Relaxed surfaces of CrGe6In14S28 (P-1)

Miller indices refer to the conventional cell with roughly a = 10.1 Å, b = 11.5 Å, c = 12.1 Å, alpha = 96.4°, beta = 114.3°, gamma = 112.1°. A slab's termination, or an adsorbate's site, needn't be the most stable one. Unless it was free, the lattice is the bulk crystal's, which may come from another functional.

A (001) slab (1 Cr, 6 Ge, 14 In and 28 S atoms, net moment 4 μB), relaxed in r2SCAN with the first 19 atoms held:
49
Lattice="10.0335 0 0 -4.4636 10.5527 0 0 0 24.5478" pbc="T T F"
S 2.338 6.362 10.665
In 3.979 4.387 10.77
Ge 3.641 9.06 10.772
In 7.458 3.088 10.886
S 8.898 0.934 10.958
S 2.322 0.072 11.577
S 6.199 5.37 11.561
S -0.383 4.277 11.874
In 1.05 2.237 12.223
In 4.507 1.16 12.325
Cr 0.547 6.975 12.274
S 1.477 9.672 12.674
S 3.236 3.324 12.971
S 4.928 8.579 12.987
S 6.693 2.462 13.59
In 8.133 0.308 13.662
Ge 7.486 4.889 13.776
In -2.885 9.562 13.778
S -1.244 7.587 13.882
S 0.806 6.415 7.225
S -1.404 10.386 7.828
Ge 3.811 2.187 8.051
S 4.727 5.259 8.178
In 3.049 6.993 8.201
S 2.528 9.409 8.36
In 0.197 8.602 8.451
S 8.099 4.19 8.592
S 5.73 8.512 9.221
Ge 1.13 0.096 9.267
In 6.85 6.272 9.335
In 0.294 5.073 9.396
S 2.035 3.031 9.522
S 5.242 2.032 10.048
S -0.897 7.389 10.323
S 1.991 6.56 14.225
S 0.316 1.364 14.5
S 3.523 0.365 15.026
In 4.277 7.677 15.212
In 0.8 8.876 15.152
Ge 4.428 3.301 15.281
S 5.397 5.437 15.327
S 3.029 9.759 15.956
In 0.897 5.348 16.097
S -1.434 4.54 16.188
In -1.955 6.956 16.347
S -3.633 8.69 16.37
Ge 1.746 1.209 16.497
S 2.498 3.563 16.72
S 0.288 7.534 17.322

A (011) slab (2 Cr, 12 Ge, 28 In and 56 S atoms, net moment 6 μB), relaxed in r2SCAN with the first 48 atoms held:
98
Lattice="10.0335 0 0 0.5593 17.5396 0 0 0 28.7049" pbc="T T F"
In 7.148 0.657 11.835
In 1.848 13.297 11.77
In 10.077 3.251 11.938
In 5.928 8.127 11.949
In 4.757 15.741 11.851
In 8.88 10.72 11.974
In 3.67 1.773 12.511
In 6.62 4.179 12.494
In 8.377 14.249 12.459
In 1.295 16.843 12.483
In 9.549 6.772 12.597
In 2.466 9.228 12.581
In 5.376 11.672 12.663
S 5.186 6.03 13.421
S 3.987 13.649 13.463
S 7.104 16.181 13.481
S 5.886 2.096 13.706
S 2.229 3.551 13.729
S 8.806 4.612 13.741
S 7.908 8.425 13.683
S 0.943 10.976 13.654
S 0.615 14.63 13.68
S 3.552 17.128 13.74
S 1.736 7.095 13.817
S 7.629 12.17 13.76
S 9.346 0.985 13.876
S 4.697 9.53 13.888
Ge 7.419 0.346 15.284
Ge 3.023 5.395 15.316
Cr 6.117 7.966 15.342
Ge 1.979 13.143 15.271
Ge 0.221 2.789 15.412
Ge 9.211 10.536 15.367
Ge 4.815 15.585 15.4
S 7.537 6.401 16.795
S 2.888 14.946 16.807
S 4.605 3.761 16.923
S 0.465 8.836 16.867
S 3.428 11.319 16.943
S 9.241 16.343 16.944
S 1.585 1.301 17.003
S 1.257 4.955 17.029
S 4.326 7.507 17.001
S 10.004 12.38 16.955
S 6.348 13.836 16.977
S 8.247 2.282 17.221
S 5.689 17.291 17.202
S 7.047 9.902 17.262
S 0.613 15.259 7.742
S 2.929 17.456 7.751
Ge 8.824 14.792 8.883
Ge 3.237 1.538 9.008
Cr 1.353 16.814 9.223
Ge 9.424 7.034 9.435
Ge 5.284 12.097 9.496
S 4.902 0.257 10.573
S 0.825 5.349 10.642
S 9.638 12.872 10.64
S 2.569 15.398 10.578
S 7.951 2.738 10.71
S 7.553 6.459 10.727
S 3.706 7.944 10.708
S 6.638 10.395 10.681
S 9.342 16.482 10.676
S 6.187 13.903 10.817
S 1.463 1.301 10.862
S 4.424 3.772 10.943
S 3.346 11.461 10.863
S 10.244 8.835 10.96
In 3.148 5.734 11.813
In 6.898 4.278 17.918
In 1.418 16.675 17.889
In 2.728 9.17 18.018
In 9.76 6.734 18.154
In 3.99 1.77 18.267
In 8.505 13.984 18.276
In 5.648 11.711 18.467
In 6.309 7.856 18.747
In 2.164 12.752 18.71
In 3.32 5.161 18.75
In 5.439 15.249 18.807
In 7.691 0.223 18.944
In 9.131 10.172 18.86
In 0.394 2.555 18.97
S 2.028 7.135 19.699
S 8.907 4.396 19.812
S 5.635 5.489 19.923
S 7.864 12.09 19.893
S 10.036 0.247 20.024
S 6.067 1.853 20.022
S 2.65 3.029 20.025
S 8.525 7.983 20.006
S 4.729 9.534 19.97
S 1.426 10.573 20.034
S 4.278 13.442 20.036
S 7.555 15.629 20.087
Ge 6.944 3.793 21.165
Ge 2.775 8.934 21.239

A (010) slab (2 Cr, 12 Ge, 28 In and 56 S atoms, net moment 8 μB), relaxed in r2SCAN with the first 64 atoms held:
98
Lattice="10.0335 0 0 -5.0106 10.9891 0 0 0 36.5973" pbc="T T F"
Ge 2.476 1.337 11.827
In -1.7 7.618 12.107
S 7.361 4.757 12.207
S -0.952 10.068 12.219
S 0.71 0 12.985
S 4.15 5.549 13.005
In 4.829 8.008 13.215
Cr 5.57 3.436 13.31
In 1.301 9.853 13.405
S 6.99 1.323 13.615
S 0.396 6.872 13.634
S 3.779 2.115 14.413
S -2.952 7.793 14.401
In -2.204 10.244 14.513
Ge -1.369 5.536 14.793
In 9.221 0.828 14.862
S 3.44 9.179 14.998
S -0.082 3.284 15.059
S 0.068 9.862 15.735
In 5.759 1.374 16.009
S 6.5 3.936 15.991
In 2.138 2.856 16.246
Ge 1.432 7.734 16.197
S 1.534 0.262 16.453
S 2.881 5.284 16.534
S -0.576 6.149 17.148
S 8.016 0.893 17.204
In -1.341 3.389 17.436
Ge 4.268 9.67 17.692
In 5.067 4.931 17.806
S 5.801 7.333 17.994
S 4.336 1.965 18.111
S 2.341 8.343 18.486
S 0.876 2.975 18.603
In 1.61 5.378 18.791
Ge 2.408 0.639 18.905
In -2.016 6.919 19.161
S 7.252 4.159 19.45
S -1.34 9.415 19.393
S 3.795 5.025 20.063
S 5.142 10.047 20.145
Ge 5.244 2.574 20.401
In 4.538 7.452 20.352
S 0.176 6.372 20.607
In 0.918 8.934 20.588
S 6.608 0.446 20.863
S 6.759 7.024 21.538
S 3.237 1.129 21.599
In -2.544 9.481 21.735
Ge -1.988 4.773 21.804
In 8.88 0.065 22.084
S -0.405 2.515 22.196
S 2.897 8.193 22.184
S 6.28 3.436 22.963
S -0.314 8.986 22.982
In 5.376 0.455 23.192
Cr 1.106 6.872 23.287
In 1.848 2.3 23.383
S 2.526 4.759 23.593
S -4.068 10.308 23.612
S 7.629 0.24 24.379
S -0.685 5.551 24.391
In 8.377 2.691 24.491
Ge 4.201 8.972 24.77
S 3.644 1.992 7.886
S 0 3.83 8.018
Ge -1.104 5.928 8.062
S 6.777 4.647 8.675
In 2.312 3.695 9.026
In 5.704 2.262 9.149
S 3.114 5.991 9.489
S 7.901 1.294 9.798
In -1.303 3.655 10.329
S -0.345 6.51 10.262
In 5.368 5.573 10.633
Ge 4.357 10.431 10.683
S 6.095 8.013 10.91
S 4.571 2.931 11.221
S 1.092 3.362 11.387
S 2.806 8.95 11.566
In 1.866 5.86 11.745
In 4.81 4.449 24.852
S 3.87 1.358 25.032
S 5.584 6.946 25.21
S 2.106 7.378 25.376
S 0.581 2.295 25.688
Ge -2.691 10.867 25.914
In 1.309 4.735 25.964
S 7.021 3.798 26.336
In -2.054 6.653 26.269
S -1.225 9.014 26.8
S 3.562 4.317 27.108
In 0.973 8.047 27.448
In 4.364 6.613 27.571
S -0.101 5.661 27.922
Ge 7.78 4.38 28.535
S 6.676 6.478 28.579
S 3.033 8.317 28.711
